Orthorhombic Ca3Fe2O5 from first principles

This crystal was modelled from Ca3Cu2O5 (Immm; itself a constructed crystal) by replacing Cu by Mn, then replacing Mn by Fe.

Structure relaxed by r2SCAN in our DFT code. Relaxed separately: PBEsol (our DFT code).

Computing times, on virtual CPUs of a shared AMD EPYC server
Method | k-points | One run
r2SCAN (our DFT code) | 10×10×10 | 2.3 min on 2 CPUs
PBEsol (our DFT code) | 10×10×10 | 2.2 min on 1 CPU
r2SCAN-L (VASP) | 10×10×10 | not given
r2SCAN+rVV10 (our DFT code) | 10×10×10 | 54 s on 2 CPUs
HSE06 (our DFT code) | 10×10×10 | 74 s on 16 CPUs
HSE06 (VASP) | 6×6×6 | not given
One run is the wall time to compute the 10-atom cell from scratch, at fixed geometry with those k-points, plus any analysis of its bands, orbitals and charges, which differs between methods.

A machine-learned potential finds that this structure, once disturbed, distorts and gains at least 31 meV per atom. r2SCAN tends to overstate a metal's moments. r2SCAN often misses the gap of magnetic compounds like this one. The density of states is a broadened average over interpolated bands, and can be 20% or more from the value at the Fermi level itself. Bulk Ca3Fe2O5 was computed with parallel spins. At its relaxed geometry under PBEsol, the lower of two antiparallel starts ends within 15 meV per magnetic atom, so the true order is left open. That test may not hold for r2SCAN, which finds much larger moments.

The crystal is orthorhombic (Immm). Its primitive cell in fractional coordinates:
a, b, c = 3.246, 3.826, 10.266 Å; α, β, γ = 100.74°, 99.1°, 90°
O 0.5 0.5 0
O 0.6959 0.6959 0.3918
O 0.3041 0.3041 0.6082
O 0.4038 0.9038 0.8077
O 0.5962 0.0962 0.1923
Ca 0 0 0
Ca 0.812 0.812 0.6239
Ca 0.188 0.188 0.3761
Fe 0.5981 0.5981 0.1961
Fe 0.4019 0.4019 0.8039

At 0 K, r2SCAN finds no imaginary vibration at the zone centre, though the machine-learned potential PET-OMat-S finds it unstable, with imaginary vibration at the zone centre (down to 67i cm⁻¹).

Method | Formation energy (eV/atom) | Spin moment per atom (μB) | Volume per atom (Å³) | Density of states at E_F (states/eV per atom)
r2SCAN | −2.436 | 0.71 | 12.36 | 0.26
PBEsol | n/a | 0.48 | n/a | 0.39

It has no band gap in r2SCAN, and the states at the Fermi level are mainly Fe d. In Quantum ESPRESSO, PBEsol gives a spin moment per atom of 0.55 μB (while in our DFT code it gives 0.48 μB). PBEsol+DMFT in the program w2dynamics has no result, as its Monte Carlo chains stayed in different states.